Relaxed structures: amorphous Co66B28W6

A learned potential made each cell by melting and quenching, and DFT then relaxed it at 0 K.

A cell of the glass, with its volume free (28 B, 66 Co and 6 W atoms), relaxed in r2SCAN:
100
Lattice="9.8383 0 0 0 9.8383 0 0 0 9.8383" pbc="T T T"
B 0.691 0.383 0.023
Co 3.348 3.478 0.092
Co 2.148 5.603 0.275
Co 4.666 8.872 0.27
W 9.429 5.778 0.417
Co 1.778 1.916 0.462
Co 6.871 5.608 0.495
Co 6.911 1.084 0.557
Co 9.174 1.839 0.745
Co 0.31 8.369 0.676
B 3.578 7.154 1.022
Co 7.702 7.898 1.048
Co 4.358 1.241 1.166
Co 4.494 5.283 1.436
B 1.903 7.443 1.446
Co 2.509 9.467 1.49
B 4.492 3.269 1.71
Co 0.82 3.753 1.695
Co 8.019 3.56 1.82
Co 5.573 7.359 1.764
B 2.856 4.37 2.043
B 6.11 4.34 2.178
Co 0.826 0.945 2.332
B 7.783 1.479 2.338
B 9.175 7.469 2.338
Co 6.219 9.629 2.272
Co 8.717 9.585 2.344
B 4.284 9.15 2.369
Co 0.803 6.055 2.466
Co 6.036 2.258 2.579
Co 2.736 2.365 2.654
Co 7.915 5.793 2.687
W 3.145 6.615 3.171
Co 1.057 8.432 3.228
Co 7.33 7.901 3.537
Co 4.44 3.887 3.596
Co 9.44 4.296 3.727
Co 5.613 5.968 3.656
B 2.972 8.969 3.69
Co 9.05 1.904 3.829
B 1.096 2.606 3.826
Co 1.954 4.428 3.871
W 4.306 0.948 4.024
Co 5.031 8.259 4.03
Co 7.004 3.938 4.087
Co 7.244 0.343 4.333
Co 9.433 6.805 4.312
B 9.446 9.607 4.276
Co 1.469 0.735 4.598
B 6.19 2.05 4.562
Co 2.864 2.724 5.256
B 8.388 8.406 5.261
B 5.795 4.898 5.354
Co 3.696 5.274 5.401
Co 7.348 6.351 5.4
Co 3.079 7.816 5.51
Co 1.357 5.995 5.632
Co 5.1 3.135 5.742
B 4.629 9.15 5.709
Co 7.753 2.46 5.777
Co 0.692 8.434 5.779
Co 0.509 2.893 5.855
Co 8.868 4.761 5.868
Co 6.527 8.551 6.113
Co 9.105 0.582 6.224
Co 5.715 0.926 6.326
Co 3.047 0.432 6.398
B 9.32 6.674 6.361
B 2.326 4.389 6.566
B 1.192 1.146 6.701
W 5.317 6.56 6.702
Co 6.827 4.218 7.141
B 4.158 1.938 7.295
B 8.801 3.397 7.323
Co 8.524 8.318 7.291
B 2.31 8.368 7.309
Co 2.839 6.31 7.547
B 5.745 2.586 7.579
Co 2.335 2.666 7.648
Co 4.36 8.6 7.66
B 6.969 9.736 7.691
Co 4.383 4.242 7.788
Co 0.601 4.639 7.798
Co 7.561 1.834 8.046
Co 8.105 6.015 8.016
Co 0.811 9.438 8
Co 0.598 7.032 8.09
Co 0.147 2.002 8.32
B 2.529 4.511 8.448
B 6.101 5.434 8.513
Co 5.404 0.84 8.683
Co 6.533 7.965 8.722
W 3.002 0.529 8.867
Co 4.588 6.519 9.215
B 8.692 7.645 9.183
Co 8.551 9.771 9.162
Co 8.46 3.797 9.288
Co 2.462 7.977 9.33
B 1.115 3.68 9.482
W 5.899 3.341 9.709

A cell of the glass, with its volume free (28 B, 66 Co and 6 W atoms), relaxed in r2SCAN:
100
Lattice="9.8469 0 0 0 9.8469 0 0 0 9.8469" pbc="T T T"
Co 2.776 6.395 0.041
Co 3.601 8.887 0.347
Co 5.374 3.194 0.481
Co 9.489 9.543 0.458
Co 5.847 0.603 0.565
B 4.647 7.007 0.639
B 9.295 1.706 0.765
B 8.247 4.864 0.768
Co 1.425 1.69 0.996
Co 1.773 4.486 1.17
Co 7.581 2.717 1.319
Co 6.481 5.843 1.255
Co 8.333 7.565 1.388
B 7.555 9.637 1.427
Co 4.263 5.08 1.507
B 9.746 5.001 1.676
Co 1.644 9.253 1.653
B 4.998 1.878 1.897
Co 0.93 6.923 1.937
W 5.709 8.378 2.121
Co 3.263 2.909 2.157
Co 3.722 0.334 2.279
Co 0.065 3.052 2.292
Co 3.351 7.144 2.307
Co 9.079 0.807 2.513
B 9.72 8.634 2.669
Co 6.571 1.077 2.932
Co 5.712 3.611 2.891
B 7.173 6.933 2.979
W 8.028 4.872 3.081
B 8.081 2.519 3.221
Co 1.777 1.278 3.433
Co 5.342 6.077 3.457
Co 7.8 8.817 3.51
Co 0.747 4.875 3.551
Co 3.199 4.892 3.564
B 3.996 8.488 3.626
B 1.834 6.516 3.753
Co 1.899 8.544 3.763
B 5.05 9.827 3.806
Co 4.404 1.91 4.029
Co 9.605 7.125 4.13
B 8.168 0.99 4.367
Co 9.661 2.548 4.554
Co 0.09 9.726 4.553
B 6.244 4.702 4.656
Co 2.192 3.132 4.784
Co 3.504 6.947 4.847
Co 7.063 2.89 4.86
Co 7.264 6.505 4.938
Co 5.623 8.133 4.887
Co 9.078 5.022 5.447
Co 3.606 9.596 5.356
W 6.29 0.559 5.518
Co 4.524 3.824 5.459
B 5.29 6.009 5.521
B 3.401 1.792 5.743
W 1.656 5.489 5.837
W 8.249 8.575 5.932
Co 1.396 8.241 6.049
Co 1.475 1.023 6.093
B 8.373 3.364 6.331
Co 8.805 1.227 6.413
B 3.323 7.844 6.59
Co 0.589 3.236 6.681
Co 6.674 4.807 6.676
B 8.029 6.403 6.84
B 4.813 8.974 6.905
Co 3.909 5.561 7.063
Co 6.158 7.257 7.125
Co 4.604 1.171 7.235
Co 6.861 2.324 7.188
Co 2.801 2.969 7.288
Co 0.08 6.877 7.429
B 2.235 6.896 7.746
Co 9.007 4.755 7.768
Co 2.67 9.561 7.798
B 8.8 2.708 7.938
Co 5.048 3.509 7.878
Co 9.643 9.308 7.878
Co 6.73 9.693 7.864
B 7.954 7.974 8.015
Co 1.539 4.939 8.293
Co 4.155 7.629 8.339
Co 0.761 1.537 8.432
B 4.836 9.591 8.711
B 5.893 1.749 8.801
Co 5.363 5.617 9.007
Co 7.715 6.269 9.042
Co 8.052 1.338 9.126
Co 7.225 3.882 9.067
B 1.805 3.102 9.295
B 9.151 7.801 9.301
Co 1.335 8.021 9.274
Co 3.48 4.19 9.361
W 3.562 1.604 9.537
B 1.741 0.091 9.552
Co 6.227 8.029 9.564
Co 9.648 3.456 9.719
Co 0.076 5.971 9.799

A cell of the glass, with its volume free (28 B, 66 Co and 6 W atoms), relaxed in r2SCAN:
100
Lattice="9.8578 0 0 0 9.8578 0 0 0 9.8578" pbc="T T T"
Co 8.002 5.134 0.024
Co 1.081 7.867 0.241
Co 4.991 1.043 0.337
B 4.937 6.622 0.322
Co 7.025 7.222 0.273
Co 4.514 8.584 0.305
Co 2.634 0.202 0.545
Co 1.188 2.355 0.474
B 9.319 6.553 0.619
Co 5.373 3.295 0.815
B 0.667 9.743 0.897
Co 3.093 6.432 1.145
Co 9.757 4.237 1.333
Co 6.727 9.317 1.273
B 1.996 4.586 1.362
Co 7.635 3.263 1.535
Co 3.31 2.391 1.645
Co 5.958 5.358 1.591
Co 8.983 0.909 1.7
Co 9.012 8.156 1.875
Co 0.845 6.235 2.078
Co 5.069 7.463 2.283
Co 4.206 0.07 2.379
B 9.662 2.591 2.434
Co 8.118 5.815 2.439
W 2.154 8.349 2.444
Co 6.16 1.424 2.496
Co 3.772 4.536 2.525
Co 1.572 0.987 2.594
B 7.175 7.708 2.711
B 7.981 2.014 3.088
B 5.881 9.041 3.144
Co 1.383 3.698 3.235
B 3.433 6.517 3.239
B 0.01 9.433 3.161
Co 7.773 9.608 3.545
W 6.106 3.71 3.591
B 0.022 5.31 3.561
Co 3.695 2.313 3.878
Co 8.673 3.724 3.889
B 3.128 0.28 4.019
Co 5.2 5.877 4.039
Co 9.723 1.492 4.202
W 9.187 7.379 4.273
Co 3.919 8.261 4.303
Co 1.724 6.497 4.372
B 1.882 1.45 4.544
Co 1.424 9.267 4.643
Co 5.302 0.368 4.674
Co 6.386 7.751 4.652
Co 7.306 1.739 4.923
Co 3.406 4.476 4.869
B 9.292 9.449 4.919
Co 7.497 5.626 4.997
Co 0.09 4.959 5.52
Co 1.647 3.083 5.647
B 7.272 3.64 5.604
Co 5.248 2.561 5.718
Co 3.582 6.545 5.844
B 8.788 0.88 5.914
Co 3.323 1.063 5.947
Co 7.32 9.344 6.093
Co 5.555 4.787 6.325
Co 0.927 0.918 6.449
Co 9.144 2.773 6.378
B 8.852 6.624 6.381
B 3.53 3.065 6.481
Co 4.907 8.457 6.591
B 5.644 0.627 6.696
Co 9.689 8.529 6.666
Co 2.382 8.579 6.656
Co 1.23 6.331 6.855
Co 6.846 7.032 7.171
B 4.879 6.401 7.321
Co 6.962 2.417 7.36
W 7.981 4.8 7.408
Co 3.109 4.807 7.456
Co 8.617 0.721 7.839
Co 0.675 4.131 7.792
B 8.091 8.486 7.831
Co 2.332 2.33 7.937
B 1.097 7.889 8.12
W 3.782 0.167 8.186
B 0.399 1.994 8.161
Co 4.752 2.966 8.244
B 5.774 1.229 8.337
Co 9.153 6.872 8.447
Co 6.41 9.235 8.547
Co 1.123 0.013 8.582
W 3.184 7.112 8.596
B 5.437 7.456 8.628
Co 5.64 5.273 8.836
Co 8.857 3.04 9.112
B 6.81 3.555 9.135
Co 1.234 5.536 9.521
B 9.503 1.096 9.624
B 3.372 2.107 9.553
Co 8.743 9.046 9.639
Co 7.243 1.467 9.805
Co 3.329 4.213 9.778

A cell of the glass, with its volume free (28 B, 66 Co and 6 W atoms), relaxed in r2SCAN:
100
Lattice="9.8387 0 0 0 9.8387 0 0 0 9.8387" pbc="T T T"
B 2.098 8.615 0.078
B 8.701 0.991 0.192
B 7.362 4.012 0.193
Co 5.077 6.637 0.204
B 2.368 2.219 0.288
Co 0.191 2.534 0.388
Co 9.166 5.005 0.421
Co 4.078 8.851 0.519
Co 7.124 2.043 0.726
Co 0.586 0.012 0.815
Co 1.707 4.186 0.769
Co 5.43 3.942 1.253
Co 9.513 7.545 1.28
Co 7.138 5.803 1.408
B 3.547 2.812 1.51
B 5.946 0.065 1.606
Co 2.796 0.654 1.575
Co 3.202 5.681 1.584
Co 7.985 9.529 1.68
B 1.122 6.169 1.838
B 4.163 7.402 1.986
Co 2.102 8.087 1.97
B 0.013 3.692 2.113
Co 6.186 7.884 2.217
Co 9.162 1.673 2.35
Co 5.144 1.662 2.382
Co 7.666 3.67 2.459
B 7.225 1.455 2.652
Co 1.663 2.408 2.679
Co 9.187 5.525 2.797
B 8.314 7.674 2.794
Co 5.16 5.795 2.858
Co 4.269 9.227 2.921
Co 0.036 9.39 3.137
B 3.427 1.539 3.359
Co 3.954 3.561 3.4
W 1.717 4.763 3.514
B 5.888 4.157 3.673
Co 6.472 9.784 3.724
Co 7.223 6.341 3.791
Co 3.298 6.942 3.786
Co 0.635 7.263 3.819
Co 2.161 0.09 4.001
B 0.498 1.376 4.244
Co 9.63 3.338 4.162
Co 6.408 2.312 4.256
Co 8.399 1.009 4.625
Co 8.245 8.397 4.707
B 3.664 8.697 4.724
Co 7.547 4.253 4.839
Co 5.552 7.989 4.819
Co 4.506 0.808 5.035
B 1.863 6.247 5.137
B 2.017 8.08 5.065
W 2.335 2.374 5.312
Co 5.478 5.717 5.312
Co 9.092 6.001 5.387
Co 3.29 4.862 5.467
B 7.178 6.918 5.735
Co 0.411 9.569 5.884
W 5.141 3.365 5.985
Co 0.987 4.448 6.04
Co 3.64 7.059 6.189
Co 6.71 9.738 6.194
Co 0.018 2.185 6.299
B 8.908 3.975 6.38
Co 7.419 2.404 6.492
W 2.912 9.422 6.632
B 8.528 0.569 6.704
Co 1.063 7.167 6.657
Co 8.501 7.834 7.043
B 3.177 3.74 7.14
B 1.579 1.162 7.168
B 5.737 1.494 7.229
W 7.126 5.124 7.217
Co 5.861 7.391 7.306
Co 3.826 1.846 7.428
Co 2.191 5.322 7.837
Co 4.609 5.34 7.78
Co 9.5 5.625 7.839
B 7.037 8.847 7.988
Co 4.962 9.578 7.966
Co 1.682 2.842 8.216
Co 9.79 0.948 8.328
Co 0.889 8.655 8.328
Co 7.289 0.95 8.426
Co 8.662 3.238 8.448
Co 3.317 7.629 8.425
Co 6.025 3.195 8.533
B 0.608 4.318 8.898
Co 2.486 0.524 8.989
B 9.488 7.178 9.039
Co 7.522 6.72 9.178
Co 3.706 3.714 9.35
B 6.088 5.085 9.328
Co 8.583 8.922 9.306
B 3.34 5.768 9.413
Co 1.447 6.589 9.728
W 4.774 1.39 9.794
Co 6.308 8.752 9.805
